Relaxed surfaces of Pt6InGa5 (P-62m)

Miller indices refer to the conventional cell with roughly a = 6.6 Å, c = 5.5 Å. A slab's termination, or an adsorbate's site, needn't be the most stable one. Unless it was free, the lattice is the bulk crystal's, which may come from another functional.

A (11-20) slab with O added as an adsorbate (Ga30In6OPt36), relaxed in RPBE with the first 38 atoms held:
73
Lattice="11.1686 0 0 0 11.6869 0 0 0 23.3955" pbc="T T F"
Ga 2.792 1.867 6.369
Ga 8.376 1.867 6.369
Ga 2.792 5.843 6.373
Ga 8.376 5.843 6.373
Ga 2.792 9.82 6.369
Ga 8.376 9.82 6.369
Pt 1.392 3.824 7.066
Pt 4.192 3.824 7.066
Pt 6.976 3.824 7.066
Pt 9.777 3.824 7.066
Pt 1.392 7.863 7.066
Pt 4.192 7.863 7.066
Pt 6.976 7.863 7.066
Pt 9.777 7.863 7.066
Pt 1.371 0 7.281
Pt 4.213 0 7.281
Pt 6.955 0 7.281
Pt 9.798 0 7.281
Ga 0 1.988 8.221
Ga 5.584 1.988 8.221
Ga 0 9.699 8.221
Ga 5.584 9.699 8.221
In 0 5.843 8.257
In 5.584 5.843 8.257
Ga 2.792 3.998 9.294
Ga 8.376 3.998 9.294
Ga 2.792 7.689 9.294
Ga 8.376 7.689 9.294
Ga 2.792 0 9.471
Ga 8.376 0 9.471
Pt 1.417 2.065 10.41
Pt 4.167 2.065 10.41
Pt 7.002 2.065 10.41
Pt 9.751 2.065 10.41
Pt 1.417 9.622 10.41
Pt 4.167 9.622 10.41
Pt 7.002 9.622 10.41
Pt 9.751 9.622 10.41
Pt 1.416 5.813 10.637
Pt 4.15 5.772 10.616
Pt 7.018 5.772 10.616
Pt 9.752 5.814 10.637
Ga 5.584 7.736 11.361
In 0 0.022 11.606
Ga 0 7.775 11.576
In 5.584 11.671 11.645
Ga 0 3.865 11.666
Ga 5.584 3.867 11.717
Ga 2.73 9.862 12.659
Ga 8.439 9.863 12.66
Ga 2.919 1.91 12.774
Ga 8.249 1.91 12.774
Ga 2.795 5.78 12.904
Ga 8.373 5.779 12.903
Pt 4.145 7.888 13.386
Pt 7.023 7.887 13.386
Pt 1.434 7.862 13.687
Pt 9.734 7.862 13.686
Pt 1.439 3.783 13.796
Pt 9.729 3.782 13.795
Pt 4.21 3.887 13.901
Pt 6.958 3.887 13.901
Pt 1.477 0.04 13.953
Pt 9.691 0.041 13.953
Pt 4.188 11.473 14.04
Pt 6.982 11.475 14.039
Ga 11.167 9.763 14.507
Ga 5.583 1.843 14.604
Ga 0 1.933 14.688
In -0.001 5.85 14.911
Ga 5.585 9.392 14.991
In 5.584 6.222 15.156
O 5.585 8.063 16.275

A (11-20) slab with O added as an adsorbate (Ga30In6OPt36), relaxed in RPBE with the first 38 atoms held:
73
Lattice="11.1686 0 0 0 11.6869 0 0 0 23.3955" pbc="T T F"
Ga 2.792 1.867 6.369
Ga 8.376 1.867 6.369
Ga 2.792 5.843 6.373
Ga 8.376 5.843 6.373
Ga 2.792 9.82 6.369
Ga 8.376 9.82 6.369
Pt 1.392 3.824 7.066
Pt 4.192 3.824 7.066
Pt 6.976 3.824 7.066
Pt 9.777 3.824 7.066
Pt 1.392 7.863 7.066
Pt 4.192 7.863 7.066
Pt 6.976 7.863 7.066
Pt 9.777 7.863 7.066
Pt 1.371 0 7.281
Pt 4.213 0 7.281
Pt 6.955 0 7.281
Pt 9.798 0 7.281
Ga 0 1.988 8.221
Ga 5.584 1.988 8.221
Ga 0 9.699 8.221
Ga 5.584 9.699 8.221
In 0 5.843 8.257
In 5.584 5.843 8.257
Ga 2.792 3.998 9.294
Ga 8.376 3.998 9.294
Ga 2.792 7.689 9.294
Ga 8.376 7.689 9.294
Ga 2.792 0 9.471
Ga 8.376 0 9.471
Pt 1.417 2.065 10.41
Pt 4.167 2.065 10.41
Pt 7.002 2.065 10.41
Pt 9.751 2.065 10.41
Pt 1.417 9.622 10.41
Pt 4.167 9.622 10.41
Pt 7.002 9.622 10.41
Pt 9.751 9.622 10.41
Pt 1.394 5.843 10.674
Pt 4.142 5.843 10.672
Pt 7.027 5.843 10.672
Pt 9.775 5.843 10.674
In 0 0 11.43
In 5.584 0 11.586
Ga 5.584 3.907 11.629
Ga 5.584 7.78 11.629
Ga 0 3.86 11.76
Ga 0 7.827 11.76
Ga 2.829 1.952 12.666
Ga 8.339 1.952 12.666
Ga 2.829 9.735 12.666
Ga 8.339 9.735 12.666
Ga 2.608 5.843 12.993
Ga 8.561 5.843 12.993
Pt 1.5 0 13.616
Pt 9.668 0 13.616
Pt 4.142 3.869 13.761
Pt 7.026 3.869 13.761
Pt 4.142 7.818 13.761
Pt 7.026 7.818 13.761
Pt 4.141 0 13.936
Pt 7.027 0 13.936
Pt 1.386 3.641 13.946
Pt 9.783 3.641 13.946
Pt 1.386 8.046 13.946
Pt 9.783 8.046 13.946
Ga 5.584 1.963 14.544
Ga 5.584 9.724 14.544
In 0 5.843 14.927
In 5.584 5.843 15.035
Ga 0 1.55 15.059
Ga 0 10.137 15.059
O 0 0 16.198

A (11-20) slab with O added as an adsorbate (Ga30In6OPt36), relaxed in RPBE with the first 42 atoms held:
73
Lattice="11.1686 0 0 0 11.6869 0 0 0 23.3955" pbc="T T F"
In 0 5.843 5.952
In 5.584 5.843 5.952
Ga 0 1.945 6.273
Ga 5.584 1.945 6.273
Ga 0 9.742 6.273
Ga 5.584 9.742 6.273
Pt 1.448 0 6.945
Pt 4.136 0 6.945
Pt 7.032 0 6.945
Pt 9.721 0 6.945
Pt 1.428 3.816 7.159
Pt 4.156 3.816 7.159
Pt 7.012 3.816 7.159
Pt 9.741 3.816 7.159
Pt 1.428 7.871 7.159
Pt 4.156 7.871 7.159
Pt 7.012 7.871 7.159
Pt 9.741 7.871 7.159
Ga 2.792 5.843 8.033
Ga 8.376 5.843 8.033
Ga 2.792 1.877 8.209
Ga 8.376 1.877 8.209
Ga 2.792 9.81 8.209
Ga 8.376 9.81 8.209
In 0 0 9.294
In 5.584 0 9.294
Ga 0 3.896 9.294
Ga 5.584 3.896 9.294
Ga 0 7.791 9.294
Ga 5.584 7.791 9.294
Pt 1.417 5.843 10.283
Pt 4.167 5.843 10.283
Pt 7.002 5.843 10.283
Pt 9.751 5.843 10.283
Pt 1.417 2.065 10.486
Pt 4.167 2.065 10.486
Pt 7.002 2.065 10.486
Pt 9.751 2.065 10.486
Pt 1.417 9.622 10.486
Pt 4.167 9.622 10.486
Pt 7.002 9.622 10.486
Pt 9.751 9.622 10.486
Ga 2.792 11.68 11.431
Ga 8.376 11.68 11.459
Ga 2.792 3.998 11.618
Ga 8.376 4.002 11.609
Ga 8.376 7.706 11.644
Ga 2.792 7.71 11.703
In 0.031 5.918 12.645
In 5.554 5.918 12.645
Ga 5.606 2.005 12.676
Ga 11.147 2.005 12.676
Ga 0.033 9.682 12.683
Ga 5.551 9.682 12.683
Pt 1.369 0.012 13.599
Pt 4.216 0.012 13.599
Pt 6.944 11.682 13.623
Pt 9.809 11.682 13.623
Pt 1.384 3.827 13.824
Pt 4.2 3.827 13.824
Pt 6.97 3.872 13.815
Pt 9.783 3.872 13.815
Pt 1.404 7.863 13.899
Pt 4.181 7.863 13.899
Pt 6.977 7.901 13.876
Pt 9.776 7.901 13.876
Ga 2.792 1.883 14.533
Ga 8.376 1.895 14.454
Ga 8.376 5.875 14.522
Ga 2.792 5.823 14.568
Ga 8.376 9.85 14.577
Ga 2.792 10.05 14.825
O 2.792 8.672 15.937

A (11-20) slab with OH added as an adsorbate (Ga30HIn6OPt36), relaxed in RPBE with the first 38 atoms held:
74
Lattice="11.1686 0 0 0 11.6869 0 0 0 23.3955" pbc="T T F"
Ga 2.792 1.867 6.369
Ga 8.376 1.867 6.369
Ga 2.792 5.843 6.373
Ga 8.376 5.843 6.373
Ga 2.792 9.82 6.369
Ga 8.376 9.82 6.369
Pt 1.392 3.824 7.066
Pt 4.192 3.824 7.066
Pt 6.976 3.824 7.066
Pt 9.777 3.824 7.066
Pt 1.392 7.863 7.066
Pt 4.192 7.863 7.066
Pt 6.976 7.863 7.066
Pt 9.777 7.863 7.066
Pt 1.371 0 7.281
Pt 4.213 0 7.281
Pt 6.955 0 7.281
Pt 9.798 0 7.281
Ga 0 1.988 8.221
Ga 5.584 1.988 8.221
Ga 0 9.699 8.221
Ga 5.584 9.699 8.221
In 0 5.843 8.257
In 5.584 5.843 8.257
Ga 2.792 3.998 9.294
Ga 8.376 3.998 9.294
Ga 2.792 7.689 9.294
Ga 8.376 7.689 9.294
Ga 2.792 0 9.471
Ga 8.376 0 9.471
Pt 1.417 2.065 10.41
Pt 4.167 2.065 10.41
Pt 7.002 2.065 10.41
Pt 9.751 2.065 10.41
Pt 1.417 9.622 10.41
Pt 4.167 9.622 10.41
Pt 7.002 9.622 10.41
Pt 9.751 9.622 10.41
Pt 1.417 5.847 10.638
Pt 4.164 5.843 10.638
Pt 7.005 5.843 10.638
Pt 9.752 5.847 10.638
In 5.584 0.004 11.597
Ga 0 3.892 11.632
Ga 5.584 3.893 11.62
Ga 0 7.803 11.623
Ga 5.584 7.793 11.629
In 0 11.676 11.602
Ga 2.767 1.888 12.71
Ga 8.401 1.888 12.71
Ga 2.822 9.816 12.661
Ga 8.346 9.816 12.661
Ga 2.758 5.875 12.905
Ga 8.411 5.875 12.905
Pt 4.147 3.839 13.739
Pt 7.021 3.839 13.739
Pt 1.415 7.966 13.736
Pt 9.753 7.966 13.736
Pt 1.417 3.824 13.767
Pt 9.752 3.824 13.767
Pt 4.151 7.885 13.752
Pt 7.018 7.885 13.752
Pt 4.126 0.015 13.94
Pt 7.043 0.015 13.94
Pt 1.433 11.593 13.948
Pt 9.735 11.593 13.948
Ga 0 1.89 14.568
Ga 5.584 1.96 14.587
Ga 5.584 9.763 14.623
In 0 5.909 14.934
In 5.584 5.855 14.952
Ga 0 9.708 15.024
O 0 9.475 16.854
H 0 10.322 17.33

A (11-20) slab with OH added as an adsorbate (Ga30HIn6OPt36), relaxed in RPBE with the first 42 atoms held:
74
Lattice="11.1686 0 0 0 11.6869 0 0 0 23.3955" pbc="T T F"
In 0 5.843 5.952
In 5.584 5.843 5.952
Ga 0 1.945 6.273
Ga 5.584 1.945 6.273
Ga 0 9.742 6.273
Ga 5.584 9.742 6.273
Pt 1.448 0 6.945
Pt 4.137 0 6.945
Pt 7.032 0 6.945
Pt 9.721 0 6.945
Pt 1.428 3.816 7.159
Pt 4.156 3.816 7.159
Pt 7.012 3.816 7.159
Pt 9.741 3.816 7.159
Pt 1.428 7.871 7.159
Pt 4.156 7.871 7.159
Pt 7.012 7.871 7.159
Pt 9.741 7.871 7.159
Ga 2.792 5.843 8.033
Ga 8.376 5.843 8.033
Ga 2.792 1.877 8.209
Ga 8.376 1.877 8.209
Ga 2.792 9.81 8.209
Ga 8.376 9.81 8.209
In 0 0 9.294
In 5.584 0 9.294
Ga 0 3.896 9.294
Ga 5.584 3.896 9.294
Ga 0 7.791 9.294
Ga 5.584 7.791 9.294
Pt 1.417 5.843 10.283
Pt 4.167 5.843 10.283
Pt 7.002 5.843 10.283
Pt 9.751 5.843 10.283
Pt 1.417 2.065 10.486
Pt 4.167 2.065 10.486
Pt 7.002 2.065 10.486
Pt 9.751 2.065 10.486
Pt 1.417 9.622 10.486
Pt 4.167 9.622 10.486
Pt 7.002 9.622 10.486
Pt 9.751 9.622 10.486
Ga 8.376 0.003 11.48
Ga 2.792 11.677 11.465
Ga 2.792 3.991 11.617
Ga 8.376 3.992 11.608
Ga 2.792 7.711 11.617
Ga 8.377 7.698 11.63
Ga 0.035 1.944 12.702
Ga 5.55 1.944 12.702
In 0.024 5.872 12.658
In 5.56 5.872 12.658
Ga 5.62 9.697 12.657
Ga 11.133 9.696 12.657
Pt 1.389 11.587 13.627
Pt 4.196 11.588 13.627
Pt 6.948 11.678 13.65
Pt 9.806 11.678 13.65
Pt 1.4 3.826 13.827
Pt 4.185 3.826 13.828
Pt 6.965 3.819 13.803
Pt 9.789 3.819 13.803
Pt 1.412 7.956 13.82
Pt 4.173 7.955 13.82
Pt 6.972 7.863 13.851
Pt 9.781 7.863 13.851
Ga 2.792 1.825 14.481
Ga 8.377 1.877 14.507
Ga 8.377 5.828 14.494
Ga 2.792 5.89 14.487
Ga 8.377 9.814 14.56
Ga 2.794 9.847 14.958
O 2.794 10.061 16.783
H 2.813 9.206 17.244
